Relaxed surfaces of In13Ag3Zn2Ni6 (P3m1)

Miller indices refer to the conventional cell with roughly a = 4.4 Å, c = 27.5 Å. A slab's termination, or an adsorbate's site, needn't be the most stable one. Unless it was free, the lattice is the bulk crystal's, which may come from another functional.

A (0001) slab (3 Ag, 13 In, 6 Ni and 2 Zn atoms), relaxed in RPBE with the first 11 atoms held:
24
Lattice="4.4985 0 0 -2.2493 3.8958 0 0 0 40.905" pbc="T T F"
In 0 2.597 5.814
Ag 2.249 1.299 7.108
In 0 0 8.42
In 2.249 1.299 10.282
Ni 0 0 11.112
In 0 2.597 12.013
In 0 0 13.854
Ni 0 2.597 14.72
In 2.249 1.299 15.68
In 0 2.597 17.378
Ni 2.249 1.299 18.503
In 0 0 19.279
Ni 0 2.597 20.052
In 2.249 1.299 21.191
In 0 2.597 22.799
Ni 2.249 1.299 23.885
Zn 0 0 24.634
Ni 0 2.597 25.37
In 2.249 1.299 26.446
In 0 2.597 28.103
Ag 2.249 1.299 29.503
Zn 0 0 30.566
Ag 0 2.597 31.183
In 2.249 1.299 32.86

A (0001) slab with C added as an adsorbate (9 Ag, 1 C, 39 In, 18 Ni and 6 Zn atoms), relaxed in RPBE with the first 33 atoms held:
73
Lattice="0 7.7916 0 -6.7478 3.8958 0 0 0 40.905" pbc="T T F"
In -4.499 2.597 5.814
In 0 2.597 5.814
In -2.249 6.493 5.814
Ag -2.249 1.299 7.108
Ag -4.499 5.194 7.108
Ag 0 5.194 7.108
In 0 0 8.42
In -2.249 3.896 8.42
In -4.499 7.792 8.42
In -2.249 1.299 10.282
In -4.499 5.194 10.282
In 0 5.194 10.282
Ni 0 0 11.112
Ni -2.249 3.896 11.112
Ni -4.499 7.792 11.112
In -4.499 2.597 12.013
In 0 2.597 12.013
In -2.249 6.493 12.013
In 0 0 13.854
In -2.249 3.896 13.854
In -4.499 7.792 13.854
Ni -4.499 2.597 14.72
Ni 0 2.597 14.72
Ni -2.249 6.493 14.72
In -2.249 1.299 15.68
In -4.499 5.194 15.68
In 0 5.194 15.68
In -4.499 2.597 17.378
In 0 2.597 17.378
In -2.249 6.493 17.378
Ni -2.249 1.299 18.503
Ni -4.499 5.194 18.503
Ni 0 5.194 18.503
In -6.746 3.895 19.272
In -2.248 3.895 19.272
In -4.497 7.79 19.272
Ni -4.494 2.594 20.048
Ni -2.244 6.491 20.048
Ni -6.745 6.491 20.06
In -2.245 1.297 21.184
In -4.496 5.193 21.184
In -6.744 9.087 21.184
In -6.741 6.489 22.826
In -2.244 6.495 22.799
In -4.498 10.383 22.799
Ni -2.248 1.297 23.873
Ni -4.477 5.182 23.864
Ni -6.746 9.09 23.873
Zn -6.746 3.897 24.61
Zn -2.259 3.901 24.598
Zn -4.499 7.789 24.61
Ni -0.013 2.605 25.41
Ni -2.247 6.514 25.38
Ni -4.516 10.376 25.38
In -2.273 1.327 26.428
In -4.482 5.185 26.413
In -0.036 5.201 26.428
In -6.742 6.49 28.074
In -2.241 6.594 28.113
In -4.582 10.331 28.113
Ag -4.394 5.134 29.388
Ag -2.313 1.446 29.591
Ag -0.16 5.176 29.591
Zn -6.732 3.895 30.17
Zn -4.49 7.778 30.17
Zn -2.287 3.917 30.904
Ag -6.74 6.488 30.919
Ag -2.203 6.636 31.285
Ag -4.599 10.277 31.285
In -4.398 5.136 32.519
In -1.122 0.77 33.177
C -6.216 6.186 33.179
In -5.726 8.378 33.177

A (0001) slab with C added as an adsorbate (9 Ag, 1 C, 39 In, 18 Ni and 6 Zn atoms), relaxed in RPBE with the first 33 atoms held:
73
Lattice="0 7.7916 0 -6.7478 3.8958 0 0 0 40.905" pbc="T T F"
In -4.499 2.597 5.814
In 0 2.597 5.814
In -2.249 6.493 5.814
Ag -2.249 1.299 7.108
Ag -4.499 5.194 7.108
Ag 0 5.194 7.108
In 0 0 8.42
In -2.249 3.896 8.42
In -4.499 7.792 8.42
In -2.249 1.299 10.282
In -4.499 5.194 10.282
In 0 5.194 10.282
Ni 0 0 11.112
Ni -2.249 3.896 11.112
Ni -4.499 7.792 11.112
In -4.499 2.597 12.013
In 0 2.597 12.013
In -2.249 6.493 12.013
In 0 0 13.854
In -2.249 3.896 13.854
In -4.499 7.792 13.854
Ni -4.499 2.597 14.72
Ni 0 2.597 14.72
Ni -2.249 6.493 14.72
In -2.249 1.299 15.68
In -4.499 5.194 15.68
In 0 5.194 15.68
In -4.499 2.597 17.378
In 0 2.597 17.378
In -2.249 6.493 17.378
Ni -2.249 1.299 18.503
Ni -4.499 5.194 18.503
Ni 0 5.194 18.503
In 0 0 19.273
In -2.25 3.895 19.269
In -4.498 7.79 19.269
Ni 0 2.599 20.057
Ni -2.248 6.489 20.051
Ni -4.5 10.385 20.051
In -4.496 5.191 21.18
In 0 5.19 21.186
In -2.252 9.087 21.18
In 0 2.594 22.81
In -2.247 6.489 22.803
In -4.501 10.385 22.802
Ni -4.501 5.191 23.863
Ni 0 5.206 23.887
Ni -2.246 9.087 23.863
Zn -2.249 3.883 24.603
Zn -4.499 7.779 24.603
Zn 0 7.777 24.618
Ni 0 2.607 25.385
Ni -2.261 6.452 25.382
Ni -4.486 10.348 25.382
In -4.512 5.141 26.42
In -2.236 9.037 26.42
In 0 5.196 26.454
In 0 2.605 28.038
In -2.281 6.409 28.104
In -4.467 10.305 28.104
Ag -4.64 5.038 29.53
Ag -2.108 8.933 29.53
Ag 0.001 5.456 29.698
Zn -2.257 3.89 30.14
Zn -4.49 7.786 30.146
Ag -0.001 2.703 30.849
Ag -4.347 2.51 31.203
Ag -2.4 6.402 31.206
Zn 0 7.605 31.414
C -0.002 1.397 32.666
In -2.207 1.668 32.892
In -4.544 5.567 32.893
In -6.737 8.825 33.053

A (0001) slab with C added as an adsorbate (9 Ag, 1 C, 39 In, 18 Ni and 6 Zn atoms), relaxed in RPBE with the first 33 atoms held:
73
Lattice="0 7.7916 0 -6.7478 3.8958 0 0 0 40.905" pbc="T T F"
In -4.499 2.597 5.814
In 0 2.597 5.814
In -2.249 6.493 5.814
Ag -2.249 1.299 7.108
Ag -4.499 5.194 7.108
Ag 0 5.194 7.108
In 0 0 8.42
In -2.249 3.896 8.42
In -4.499 7.792 8.42
In -2.249 1.299 10.282
In -4.499 5.194 10.282
In 0 5.194 10.282
Ni 0 0 11.112
Ni -2.249 3.896 11.112
Ni -4.499 7.792 11.112
In -4.499 2.597 12.013
In 0 2.597 12.013
In -2.249 6.493 12.013
In 0 0 13.854
In -2.249 3.896 13.854
In -4.499 7.792 13.854
Ni -4.499 2.597 14.72
Ni 0 2.597 14.72
Ni -2.249 6.493 14.72
In -2.249 1.299 15.68
In -4.499 5.194 15.68
In 0 5.194 15.68
In -4.499 2.597 17.378
In 0 2.597 17.378
In -2.249 6.493 17.378
Ni -2.249 1.299 18.503
Ni -4.499 5.194 18.503
Ni 0 5.194 18.503
In -6.747 3.896 19.275
In -2.249 3.896 19.271
In -4.497 7.792 19.271
Ni -2.248 6.492 20.05
Ni -4.496 2.595 20.051
Ni -6.746 6.496 20.053
In -2.249 1.299 21.184
In -4.493 5.194 21.183
In -6.745 9.089 21.184
In -4.497 2.599 22.804
In -6.743 6.492 22.807
In -2.241 6.495 22.803
Ni -2.242 1.301 23.872
Ni -4.496 5.197 23.869
Ni -6.742 9.094 23.876
Zn -2.243 3.885 24.607
Zn -4.487 7.78 24.608
Zn -6.739 11.678 24.614
Ni -6.735 6.501 25.386
Ni -2.244 6.46 25.382
Ni -4.478 10.354 25.384
In -4.5 5.148 26.421
In -2.222 9.046 26.425
In -6.734 9.091 26.436
In -2.241 6.414 28.102
In -6.731 6.52 28.058
In -4.478 10.311 28.107
Ag -4.565 5.1 29.459
Ag -2.141 9.006 29.459
Ag -6.734 9.217 29.641
Zn -4.465 7.807 30.21
Zn -2.249 3.91 30.265
Zn -6.729 11.636 30.809
Ag -6.725 6.604 30.939
Ag -4.391 2.549 31.204
Ag -2.328 6.463 31.182
C -6.728 4.968 32.59
In -4.511 5.499 32.748
In -2.2 1.585 32.763
In -6.718 10.47 33.641

A (0001) slab with CH3 added as an adsorbate (9 Ag, 1 C, 3 H, 39 In, 18 Ni and 6 Zn atoms), relaxed in RPBE with the first 33 atoms held:
76
Lattice="0 7.7916 0 -6.7478 3.8958 0 0 0 40.905" pbc="T T F"
In -4.499 2.597 5.814
In 0 2.597 5.814
In -2.249 6.493 5.814
Ag -2.249 1.299 7.108
Ag -4.499 5.194 7.108
Ag 0 5.194 7.108
In 0 0 8.42
In -2.249 3.896 8.42
In -4.499 7.792 8.42
In -2.249 1.299 10.282
In -4.499 5.194 10.282
In 0 5.194 10.282
Ni 0 0 11.112
Ni -2.249 3.896 11.112
Ni -4.499 7.792 11.112
In -4.499 2.597 12.013
In 0 2.597 12.013
In -2.249 6.493 12.013
In 0 0 13.854
In -2.249 3.896 13.854
In -4.499 7.792 13.854
Ni -4.499 2.597 14.72
Ni 0 2.597 14.72
Ni -2.249 6.493 14.72
In -2.249 1.299 15.68
In -4.499 5.194 15.68
In 0 5.194 15.68
In -4.499 2.597 17.378
In 0 2.597 17.378
In -2.249 6.493 17.378
Ni -2.249 1.299 18.503
Ni -4.499 5.194 18.503
Ni 0 5.194 18.503
In -2.25 3.895 19.274
In -4.5 7.791 19.274
In -0.001 7.791 19.274
Ni -0.003 2.596 20.053
Ni -2.25 6.492 20.053
Ni -4.501 10.386 20.054
In -4.501 5.192 21.179
In -0.003 5.192 21.189
In -2.253 9.088 21.19
In -0.003 2.594 22.805
In -2.254 6.49 22.805
In -4.503 10.387 22.805
Ni -4.501 5.192 23.853
Ni -0.005 5.191 23.88
Ni -2.254 9.087 23.879
Zn -2.255 3.889 24.626
Zn -4.506 7.789 24.627
Zn -0.011 7.785 24.627
Ni -0.01 2.59 25.388
Ni -2.262 6.486 25.388
Ni -4.512 10.379 25.389
In -4.511 5.183 26.405
In -0.012 5.186 26.435
In -2.261 9.085 26.435
In -0.002 2.584 28.126
In -2.271 6.482 28.125
In -4.514 10.386 28.128
Ag -4.508 5.18 29.496
Ag -0.022 5.182 29.476
Ag -2.262 9.086 29.471
Zn -2.246 3.874 30.625
Zn -4.511 7.799 30.567
Zn -0.03 7.771 30.583
Ag -0.013 2.586 31.163
Ag -2.258 6.489 31.163
Ag -4.519 10.366 31.166
In -4.514 5.177 32.5
In -2.265 9.082 32.746
In -0.012 5.175 32.758
C -4.513 5.187 34.71
H -5.412 4.666 35.06
H -3.613 4.671 35.064
H -4.518 6.227 35.056

A (0001) slab with CH3 added as an adsorbate (9 Ag, 1 C, 3 H, 39 In, 18 Ni and 6 Zn atoms), relaxed in RPBE with the first 39 atoms held:
76
Lattice="0 7.7916 0 -6.7478 3.8958 0 0 0 40.905" pbc="T T F"
In -2.249 1.299 5.573
In -4.499 5.194 5.573
In 0 5.194 5.573
Ag -4.499 2.597 7.252
Ag 0 2.597 7.252
Ag -2.249 6.493 7.252
Zn 0 0 7.857
Zn -2.249 3.896 7.857
Zn -4.499 7.792 7.857
Ag -2.249 1.299 8.93
Ag -4.499 5.194 8.93
Ag 0 5.194 8.93
In -4.499 2.597 10.33
In 0 2.597 10.33
In -2.249 6.493 10.33
In -2.249 1.299 11.994
In -4.499 5.194 11.994
In 0 5.194 11.994
Ni -4.499 2.597 13.023
Ni 0 2.597 13.023
Ni -2.249 6.493 13.023
Zn 0 0 13.804
Zn -2.249 3.896 13.804
Zn -4.499 7.792 13.804
Ni -2.249 1.299 14.542
Ni -4.499 5.194 14.542
Ni 0 5.194 14.542
In -4.499 2.597 15.604
In 0 2.597 15.604
In -2.249 6.493 15.604
In -2.249 1.299 17.22
In -4.499 5.194 17.22
In 0 5.194 17.22
Ni -4.499 2.597 18.358
Ni 0 2.597 18.358
Ni -2.249 6.493 18.358
In 0 0 19.13
In -2.249 3.896 19.13
In -4.499 7.792 19.13
Ni -4.495 5.192 19.907
Ni 0 5.198 19.907
Ni -2.252 9.088 19.907
In -4.498 2.596 21.029
In -6.747 6.492 21.027
In -2.248 6.492 21.029
In -2.247 1.297 22.726
In -4.497 5.193 22.726
In -6.746 9.088 22.726
Ni -4.496 2.595 23.69
Ni -6.745 6.491 23.664
Ni -2.247 6.491 23.69
In -6.745 3.899 24.583
In -2.241 3.891 24.582
In -4.501 7.787 24.583
In -4.495 2.595 26.397
In -6.744 6.49 26.359
In -2.246 6.49 26.397
Ni -2.248 3.894 27.334
Ni -4.492 7.79 27.334
Ni -6.744 11.681 27.334
In -2.218 1.311 28.157
In -4.522 5.207 28.158
In -6.744 9.056 28.157
In -2.32 3.937 30.03
In -4.419 7.832 30.03
In -6.743 11.596 30.03
Ag -2.151 1.35 31.305
Ag -4.588 5.245 31.306
Ag -6.744 8.977 31.308
In -4.494 10.385 32.55
In -2.245 6.49 32.55
In -6.744 6.487 32.743
C 0.001 2.592 34.975
H -0.902 3.104 35.333
H -6.74 5.451 35.335
H -5.854 7.013 35.336

A (0001) slab (9 Ag, 39 In, 18 Ni and 6 Zn atoms), relaxed in RPBE with the first 33 atoms held:
72
Lattice="0 7.7916 0 -6.7478 3.8958 0 0 0 40.905" pbc="T T F"
In -4.499 2.597 5.814
In 0 2.597 5.814
In -2.249 6.493 5.814
Ag -2.249 1.299 7.108
Ag -4.499 5.194 7.108
Ag 0 5.194 7.108
In 0 0 8.42
In -2.249 3.896 8.42
In -4.499 7.792 8.42
In -2.249 1.299 10.282
In -4.499 5.194 10.282
In 0 5.194 10.282
Ni 0 0 11.112
Ni -2.249 3.896 11.112
Ni -4.499 7.792 11.112
In -4.499 2.597 12.013
In 0 2.597 12.013
In -2.249 6.493 12.013
In 0 0 13.854
In -2.249 3.896 13.854
In -4.499 7.792 13.854
Ni -4.499 2.597 14.72
Ni 0 2.597 14.72
Ni -2.249 6.493 14.72
In -2.249 1.299 15.68
In -4.499 5.194 15.68
In 0 5.194 15.68
In -4.499 2.597 17.378
In 0 2.597 17.378
In -2.249 6.493 17.378
Ni -2.249 1.299 18.503
Ni -4.499 5.194 18.503
Ni 0 5.194 18.503
In 0 0 19.275
In -2.25 3.896 19.277
In -4.499 7.791 19.277
Ni -0.001 2.596 20.055
Ni -2.248 6.494 20.055
Ni -4.5 10.389 20.055
In -2.25 1.298 21.187
In -4.499 5.194 21.186
In -0.001 5.194 21.188
In -4.499 2.597 22.806
In 0 2.597 22.806
In -2.251 6.492 22.806
Ni -4.499 5.195 23.882
Ni -0.002 5.192 23.885
Ni -2.252 9.09 23.884
Zn -2.252 3.894 24.637
Zn -4.502 7.791 24.637
Zn -0.004 7.79 24.64
Ni -0.007 2.579 25.383
Ni -2.242 6.498 25.383
Ni -4.518 10.392 25.383
In -4.484 5.203 26.444
In -0.003 5.172 26.447
In -2.271 9.099 26.447
In -4.531 2.617 28.125
In 0 2.559 28.124
In -2.218 6.511 28.125
Ag -2.326 1.347 29.536
Ag -4.415 5.243 29.542
Ag -6.743 8.999 29.536
Zn -6.744 3.898 30.186
Zn -2.242 3.899 30.877
Zn -4.492 7.796 30.886
Ag -4.593 2.659 31.196
Ag -6.741 6.38 31.196
Ag -2.143 6.554 31.197
In -2.303 1.343 32.955
In -4.427 5.234 32.959
In -6.738 9.021 32.955

A (0001) slab with CH3 added as an adsorbate (9 Ag, 1 C, 3 H, 39 In, 18 Ni and 6 Zn atoms), relaxed in RPBE with the first 33 atoms held:
76
Lattice="0 7.7916 0 -6.7478 3.8958 0 0 0 40.905" pbc="T T F"
In -4.499 2.597 5.814
In 0 2.597 5.814
In -2.249 6.493 5.814
Ag -2.249 1.299 7.108
Ag -4.499 5.194 7.108
Ag 0 5.194 7.108
In 0 0 8.42
In -2.249 3.896 8.42
In -4.499 7.792 8.42
In -2.249 1.299 10.282
In -4.499 5.194 10.282
In 0 5.194 10.282
Ni 0 0 11.112
Ni -2.249 3.896 11.112
Ni -4.499 7.792 11.112
In -4.499 2.597 12.013
In 0 2.597 12.013
In -2.249 6.493 12.013
In 0 0 13.854
In -2.249 3.896 13.854
In -4.499 7.792 13.854
Ni -4.499 2.597 14.72
Ni 0 2.597 14.72
Ni -2.249 6.493 14.72
In -2.249 1.299 15.68
In -4.499 5.194 15.68
In 0 5.194 15.68
In -4.499 2.597 17.378
In 0 2.597 17.378
In -2.249 6.493 17.378
Ni -2.249 1.299 18.503
Ni -4.499 5.194 18.503
Ni 0 5.194 18.503
In 0 0.001 19.271
In -2.249 3.897 19.273
In -4.498 7.792 19.272
Ni -4.499 2.598 20.052
Ni -0.001 2.596 20.054
Ni -2.246 6.496 20.055
In -2.251 1.302 21.185
In -4.497 5.195 21.179
In -6.744 9.09 21.184
In -4.499 2.6 22.812
In 0 2.594 22.806
In -2.245 6.495 22.803
Ni -2.252 1.301 23.876
Ni -4.498 5.193 23.853
Ni -6.742 9.087 23.865
Zn -0.002 0.006 24.61
Zn -2.251 3.899 24.612
Zn -4.494 7.795 24.612
Ni 0.001 2.6 25.387
Ni -2.231 6.502 25.379
Ni -4.519 10.398 25.403
In -2.258 1.319 26.431
In -4.493 5.212 26.403
In -6.746 9.081 26.425
In -0.005 2.597 28.102
In -2.226 6.493 28.061
In -4.532 10.402 28.126
Ag -2.353 1.373 29.532
Ag -4.425 5.279 29.501
Ag -6.723 8.943 29.635
Zn -0.042 7.788 29.77
Zn -2.219 3.903 30.78
Zn -4.537 7.854 30.93
Ag -2.179 6.566 30.997
Ag -0.012 2.429 31.159
Ag -4.649 2.716 31.161
In -4.381 5.336 32.579
In -2.478 1.617 32.812
In -0.176 7.412 32.871
C -3.879 5.618 34.727
H -2.855 5.268 34.896
H -3.954 6.687 34.957
H -4.584 5.046 35.341

A (0001) slab (9 Ag, 39 In, 18 Ni and 6 Zn atoms), relaxed in RPBE with the first 33 atoms held:
72
Lattice="0 7.7916 0 -6.7478 3.8958 0 0 0 40.905" pbc="T T F"
In -4.499 2.597 5.814
In 0 2.597 5.814
In -2.249 6.493 5.814
Ag -2.249 1.299 7.108
Ag -4.499 5.194 7.108
Ag 0 5.194 7.108
In 0 0 8.42
In -2.249 3.896 8.42
In -4.499 7.792 8.42
In -2.249 1.299 10.282
In -4.499 5.194 10.282
In 0 5.194 10.282
Ni 0 0 11.112
Ni -2.249 3.896 11.112
Ni -4.499 7.792 11.112
In -4.499 2.597 12.013
In 0 2.597 12.013
In -2.249 6.493 12.013
In 0 0 13.854
In -2.249 3.896 13.854
In -4.499 7.792 13.854
Ni -4.499 2.597 14.72
Ni 0 2.597 14.72
Ni -2.249 6.493 14.72
In -2.249 1.299 15.68
In -4.499 5.194 15.68
In 0 5.194 15.68
In -4.499 2.597 17.378
In 0 2.597 17.378
In -2.249 6.493 17.378
Ni -2.249 1.299 18.503
Ni -4.499 5.194 18.503
Ni 0 5.194 18.503
In 0.001 0.002 19.272
In -2.249 3.897 19.272
In -4.498 7.793 19.272
Ni -4.498 2.6 20.053
Ni -6.747 6.493 20.055
Ni -2.248 6.497 20.053
In -2.25 1.302 21.184
In -4.494 5.197 21.184
In -6.746 9.093 21.182
In -4.499 2.606 22.806
In -6.746 6.494 22.8
In -2.244 6.501 22.806
Ni -2.25 1.305 23.877
Ni -4.492 5.201 23.876
Ni -6.745 9.096 23.863
Zn -6.745 3.913 24.618
Zn -2.248 3.904 24.614
Zn -4.493 7.8 24.614
Ni -4.518 2.617 25.388
Ni -6.743 6.5 25.374
Ni -2.223 6.512 25.388
In -2.266 1.329 26.434
In -4.477 5.225 26.433
In -6.745 9.091 26.423
In -4.529 2.633 28.106
In -6.745 6.5 28.08
In -2.214 6.526 28.105
Ag -2.337 1.398 29.537
Ag -4.407 5.296 29.539
Ag -6.744 8.983 29.591
Zn -6.745 3.948 29.851
Zn -2.252 3.946 30.794
Zn -4.491 7.842 30.794
Ag -4.656 2.717 31.124
Ag -6.746 6.417 31.097
Ag -2.086 6.612 31.124
In -2.546 1.66 32.872
In -4.197 5.557 32.872
In -6.745 11.669 32.922
